Relaxed structures: Pm-3m YB6(110) on P4/nmm ThOS(001)

2 cells of YB6(110) on 3 of ThOS(001), with [001] along [100]; the film is strained by +3.0% and −2.9% in the plane and −0.6% along its normal. The learned potential PET-MAD placed the film on the substrate, for up to three pairs of terminations. DFT then relaxed up to 6 Å on each side of the interface, with the rest of the substrate held and the rest of the film rigid, and the same atoms of each slab alone.

The interface (48 B, 24 O, 24 S, 24 Th and 8 Y atoms), relaxed in r2SCAN+rVV10:
128
Lattice="3.9669 0 0 0 11.9007 0 0 0 51.2" pbc="T T F"
S 1.977 0.004 6.835
S 1.977 3.97 6.835
S 1.977 7.937 6.835
Th 3.966 1.981 7.964
Th 3.966 5.948 7.964
Th 3.966 9.915 7.964
O 0.002 0 9.294
O 1.986 1.984 9.295
O 0.002 3.967 9.294
O 1.986 5.951 9.295
O 0.002 7.934 9.294
O 1.986 9.918 9.295
Th 1.984 0.002 10.635
Th 1.984 3.968 10.635
Th 1.984 7.935 10.635
S 0 1.983 11.722
S 0 5.95 11.722
S 0 9.917 11.722
S 1.983 0 13.598
S 1.983 3.967 13.598
S 1.983 7.934 13.598
Th 0 1.983 14.685
Th 0 5.95 14.685
Th 0 9.917 14.685
O 0 0 16.037
O 1.983 1.983 16.037
O 0 3.967 16.037
O 1.983 5.95 16.037
O 0 7.934 16.037
O 1.983 9.917 16.037
Th 1.983 0 17.388
Th 1.983 3.967 17.388
Th 1.983 7.934 17.388
S 0 1.983 18.475
S 0 5.95 18.475
S 0 9.917 18.475
S 1.983 0 20.351
S 1.983 3.967 20.351
S 1.983 7.934 20.351
Th 0 1.983 21.439
Th 0 5.95 21.439
Th 0 9.917 21.439
O 0 0 22.79
O 1.983 1.983 22.79
O 0 3.967 22.79
O 1.983 5.95 22.79
O 0 7.934 22.79
O 1.983 9.917 22.79
Th 1.983 0 24.141
Th 1.983 3.967 24.141
Th 1.983 7.934 24.141
S 0 1.983 25.228
S 0 5.95 25.228
S 0 9.917 25.228
S 1.983 0 27.104
S 1.983 3.967 27.104
S 1.983 7.934 27.104
Th 0.002 2.009 28.148
Th 0.002 5.926 28.147
Th 0.003 9.918 28.065
O 0.004 7.945 29.473
O 1.986 9.918 29.489
O 0.004 11.892 29.473
O 1.993 2.019 29.574
O 1.993 5.917 29.574
O 3.965 3.967 29.685
Th 1.989 7.953 30.75
Th 1.989 11.883 30.751
Th 1.962 3.968 30.969
S 3.935 9.919 31.97
S 0.023 1.757 32.062
S 0.023 6.179 32.061
B 0.142 9.92 33.95
B 1.755 9.925 34.345
B 1.997 3.97 34.364
Y 1.183 1.334 34.581
B 0.485 3.968 34.561
Y 1.184 6.599 34.578
B 3.007 8.989 34.958
B 3.006 10.852 34.963
B 3.192 3.078 35.098
B 3.192 4.86 35.1
B 3.167 0.086 36.188
B 3.168 7.854 36.184
B 3.169 1.899 36.268
B 3.17 6.04 36.268
Y 1.243 9.928 37.007
B 0.401 0.976 37.098
B 1.994 0.987 37.123
Y 1.291 3.98 37.055
B 0.402 6.965 37.096
B 1.995 6.953 37.121
B 3.185 0.086 37.963
B 3.196 1.835 38.017
B 3.197 6.107 38.018
B 3.186 7.856 37.959
B 3.214 3.08 39.083
B 3.214 4.861 39.083
B 3.21 9.049 39.072
B 3.21 10.793 39.073
B 0.436 3.971 39.947
B 2.021 3.97 39.949
B 0.436 9.921 39.947
B 2.021 9.921 39.949
Y 1.232 1.016 40.1
Y 1.232 6.966 40.1
B 3.213 3.086 40.817
B 3.213 4.853 40.815
B 3.213 9.036 40.817
B 3.213 10.804 40.815
B 3.214 0.121 41.912
B 3.213 1.866 41.913
B 3.214 6.072 41.912
B 3.213 7.817 41.913
B 0.434 0.994 42.79
B 2.025 0.993 42.79
B 0.434 6.944 42.79
B 2.025 6.944 42.79
Y 1.226 3.98 42.919
Y 1.226 9.931 42.919
B 3.211 0.134 43.711
B 3.214 1.857 43.708
B 3.211 6.084 43.711
B 3.214 7.807 43.708
B 3.214 3.233 44.519
B 3.21 4.709 44.523
B 3.214 9.184 44.519
B 3.21 10.659 44.523

The strained slab of Pm-3m YB6(110) alone (48 B and 8 Y atoms), relaxed in r2SCAN+rVV10:
56
Lattice="3.9669 0 0 0 11.9007 0 0 0 24" pbc="T T F"
B 0.412 9.941 6.758
B 2.069 9.944 6.758
B 0.493 3.966 6.98
B 1.989 3.966 6.98
Y 1.241 1.269 7.188
Y 1.24 6.611 7.176
B 3.224 3.047 7.541
B 3.224 4.883 7.541
B 3.224 8.985 7.534
B 3.224 10.883 7.549
B 3.224 7.834 8.749
B 3.225 0.117 8.77
B 3.225 1.946 8.808
B 3.224 5.998 8.805
Y 1.24 9.914 9.429
Y 1.24 3.952 9.624
B 0.444 6.933 9.645
B 2.037 6.933 9.645
B 0.446 1.019 9.658
B 2.037 1.019 9.658
B 3.225 0.124 10.526
B 3.224 7.832 10.511
B 3.225 1.866 10.561
B 3.224 6.09 10.556
B 3.225 3.095 11.627
B 3.225 4.86 11.627
B 3.225 9.052 11.607
B 3.225 10.801 11.612
B 0.449 3.976 12.491
B 2.034 3.976 12.492
B 0.449 9.926 12.491
B 2.034 9.926 12.492
Y 1.245 1.021 12.643
Y 1.245 6.972 12.643
B 3.225 3.091 13.361
B 3.225 4.859 13.358
B 3.225 9.042 13.361
B 3.225 10.809 13.358
B 3.226 0.127 14.456
B 3.225 1.872 14.457
B 3.226 6.077 14.456
B 3.225 7.822 14.457
B 0.447 0.999 15.333
B 2.038 0.999 15.334
B 0.447 6.949 15.333
B 2.038 6.949 15.334
Y 1.239 3.986 15.462
Y 1.239 9.936 15.462
B 3.224 0.139 16.254
B 3.227 1.862 16.251
B 3.224 6.089 16.254
B 3.227 7.812 16.251
B 3.226 3.238 17.062
B 3.222 4.714 17.066
B 3.226 9.189 17.062
B 3.222 10.664 17.066

The interface (48 B, 24 O, 24 S, 24 Th and 8 Y atoms), relaxed in r2SCAN+rVV10:
128
Lattice="3.9669 0 0 0 11.9007 0 0 0 50.4" pbc="T T F"
S 1.977 0.004 6.696
S 1.977 3.97 6.696
S 1.977 7.937 6.696
Th 3.966 1.981 7.825
Th 3.966 5.948 7.825
Th 3.966 9.915 7.825
O 0.002 0 9.155
O 1.986 1.984 9.156
O 0.002 3.967 9.155
O 1.986 5.951 9.156
O 0.002 7.934 9.155
O 1.986 9.918 9.156
Th 1.984 0.002 10.497
Th 1.984 3.968 10.497
Th 1.984 7.935 10.497
S 0 1.983 11.583
S 0 5.95 11.583
S 0 9.917 11.583
S 1.983 0 13.46
S 1.983 3.967 13.46
S 1.983 7.934 13.46
Th 0 1.983 14.547
Th 0 5.95 14.547
Th 0 9.917 14.547
O 0 0 15.898
O 1.983 1.983 15.898
O 0 3.967 15.898
O 1.983 5.95 15.898
O 0 7.934 15.898
O 1.983 9.917 15.898
Th 1.983 0 17.249
Th 1.983 3.967 17.249
Th 1.983 7.934 17.249
S 0 1.983 18.336
S 0 5.95 18.336
S 0 9.917 18.336
S 1.983 0 20.213
S 1.983 3.967 20.213
S 1.983 7.934 20.213
Th 0 1.983 21.3
Th 0 5.95 21.3
Th 0 9.917 21.3
O 0 0 22.651
O 1.983 1.983 22.651
O 0 3.967 22.651
O 1.983 5.95 22.651
O 0 7.934 22.651
O 1.983 9.917 22.651
Th 1.983 0 24.002
Th 1.983 3.967 24.002
Th 1.983 7.934 24.002
S 0 1.983 25.089
S 0 5.95 25.089
S 0 9.917 25.089
S 1.983 0 26.966
S 1.983 3.967 26.966
S 1.983 7.934 26.966
Th 0.005 1.983 27.963
Th 3.963 5.959 27.966
Th 3.963 9.908 27.965
O 3.956 7.934 29.32
O 2.022 1.984 29.425
O 1.985 5.914 29.392
O 1.985 9.953 29.391
O 0.002 0.01 29.466
O 0.003 3.956 29.469
Th 1.964 3.98 30.688
Th 1.952 7.934 30.67
Th 1.964 11.887 30.686
S 3.951 6.056 31.82
S 3.951 9.813 31.819
S 0.088 1.981 31.889
B 0.539 7.128 33.348
B 0.539 8.745 33.348
B 0.842 1.221 33.635
B 0.844 2.755 33.636
B 0.814 4.179 34.441
B 0.816 11.696 34.439
B 0.808 5.943 34.517
B 0.808 9.933 34.516
B 2.011 5.027 35.341
B 2.012 10.851 35.34
B 3.593 5.009 35.36
Y 2.789 7.936 35.415
B 3.594 10.868 35.357
Y 2.862 2.034 35.5
B 0.829 4.109 36.22
B 0.829 11.772 36.215
B 0.816 5.866 36.257
B 0.817 10.016 36.257
B 0.827 1.112 37.32
B 0.828 2.871 37.324
B 0.811 7.072 37.354
B 0.811 8.81 37.354
B 2.012 1.99 38.224
B 3.594 1.99 38.213
B 2.005 7.941 38.235
B 3.584 7.941 38.233
Y 2.791 4.975 38.254
Y 2.787 10.923 38.252
B 0.813 1.11 39.092
B 0.813 2.875 39.088
B 0.813 7.06 39.092
B 0.813 8.826 39.088
B 0.81 4.077 40.181
B 0.809 5.856 40.182
B 0.81 10.028 40.181
B 0.809 11.806 40.182
B 1.997 4.965 41.024
B 3.587 4.966 41.025
B 1.997 10.916 41.024
B 3.587 10.917 41.025
Y 2.817 1.969 41.176
Y 2.817 7.919 41.176
B 0.807 4.054 41.928
B 0.809 5.871 41.932
B 0.807 10.004 41.928
B 0.809 11.821 41.932
B 0.809 1.056 43.143
B 0.808 2.913 43.136
B 0.809 7.006 43.143
B 0.808 8.863 43.136
Y 2.786 4.978 43.48
Y 2.786 10.928 43.48
B 2.026 1.988 43.786
B 3.558 1.98 43.792
B 2.026 7.939 43.786
B 3.558 7.931 43.792

The strained slab of Pm-3m YB6(110) alone (48 B and 8 Y atoms), relaxed in r2SCAN+rVV10:
56
Lattice="3.9669 0 0 0 11.9007 0 0 0 24" pbc="T T F"
B 0.806 1.242 6.901
B 0.806 2.732 6.899
B 0.806 7.193 6.901
B 0.806 8.682 6.899
B 0.807 4.088 7.743
B 0.807 5.836 7.745
B 0.807 10.039 7.742
B 0.807 11.787 7.745
Y 2.788 1.993 8.496
Y 2.789 7.944 8.496
B 1.998 4.961 8.642
B 3.583 4.961 8.643
B 1.998 10.912 8.642
B 3.583 10.912 8.643
B 0.807 4.082 9.518
B 0.808 5.839 9.52
B 0.807 10.032 9.518
B 0.807 11.789 9.52
B 0.809 1.107 10.629
B 0.809 2.863 10.626
B 0.809 7.057 10.629
B 0.809 8.813 10.626
Y 2.79 4.957 11.405
Y 2.79 10.905 11.406
B 2 1.986 11.5
B 3.585 1.986 11.499
B 2 7.937 11.5
B 3.585 7.937 11.499
B 0.809 1.106 12.37
B 0.809 2.872 12.366
B 0.809 7.057 12.37
B 0.809 8.822 12.366
B 0.806 4.074 13.459
B 0.805 5.853 13.46
B 0.806 10.024 13.459
B 0.805 11.803 13.46
B 1.992 4.962 14.302
B 3.583 4.963 14.303
B 1.992 10.912 14.302
B 3.583 10.913 14.303
Y 2.813 1.965 14.454
Y 2.813 7.916 14.454
B 0.802 4.05 15.206
B 0.804 5.867 15.21
B 0.802 10.001 15.206
B 0.804 11.818 15.21
B 0.804 1.052 16.421
B 0.803 2.909 16.414
B 0.804 7.002 16.421
B 0.803 8.86 16.414
Y 2.781 4.974 16.758
Y 2.781 10.925 16.758
B 2.022 1.985 17.064
B 3.554 1.977 17.07
B 2.022 7.935 17.064
B 3.554 7.927 17.07
